Relaxed surfaces of NaTiCrO4 (Pnma)

Miller indices refer to the conventional cell with roughly a = 9.1 Å, b = 2.9 Å, c = 10.7 Å. A slab's termination, or an adsorbate's site, needn't be the most stable one. Unless it was free, the lattice is the bulk crystal's, which may come from another functional.

A (001) slab (8 Cr, 8 Na, 32 O and 8 Ti atoms), relaxed in r2SCAN:
56
Lattice="5.8449 0 0 0.006 9.0852 0 0 0 24.7192" pbc="T T F"
O 2.197 8.933 7.506
O 5.12 8.933 7.506
Na 2.197 2.181 8.191
Na 5.12 2.181 8.191
O 0.742 6.452 8.162
O 3.665 6.452 8.162
Ti 0.736 8.322 8.49
Ti 3.658 8.322 8.49
Cr 2.204 5.234 8.612
Cr 5.126 5.234 8.612
O 0.744 3.888 8.748
O 3.667 3.888 8.748
O 0.73 1.033 9.559
O 3.652 1.033 9.559
O 2.198 8.056 9.934
O 5.12 8.056 9.934
O 2.187 5.212 10.473
O 5.11 5.212 10.473
Ti 2.188 0.702 10.838
Ti 5.111 0.702 10.838
Cr 0.728 3.936 10.82
Cr 3.65 3.936 10.82
O 2.189 2.621 11.244
O 5.111 2.621 11.244
Na 0.732 6.865 11.357
Na 3.655 6.865 11.357
O 0.727 0.162 12.028
O 3.65 0.162 12.028
O 0.73 4.705 12.692
O 3.653 4.705 12.692
Na 0.729 2.322 13.362
Na 3.652 2.322 13.362
O 2.192 7.163 13.475
O 5.114 7.163 13.475
Ti 2.191 5.245 13.881
Ti 5.114 5.245 13.881
Cr 0.731 8.479 13.9
Cr 3.653 8.479 13.9
O 2.184 0.669 14.246
O 5.107 0.669 14.246
O 2.195 3.513 14.785
O 5.117 3.513 14.785
O 0.733 5.576 15.161
O 3.655 5.576 15.161
O 0.747 8.431 15.971
O 3.67 8.431 15.971
Cr 2.201 0.691 16.108
Cr 5.123 0.691 16.108
Ti 0.733 3.779 16.229
Ti 3.655 3.779 16.229
Na 2.2 6.724 16.528
Na 5.123 6.724 16.528
O 0.739 1.909 16.557
O 3.662 1.909 16.557
O 2.194 4.391 17.213
O 5.117 4.391 17.213
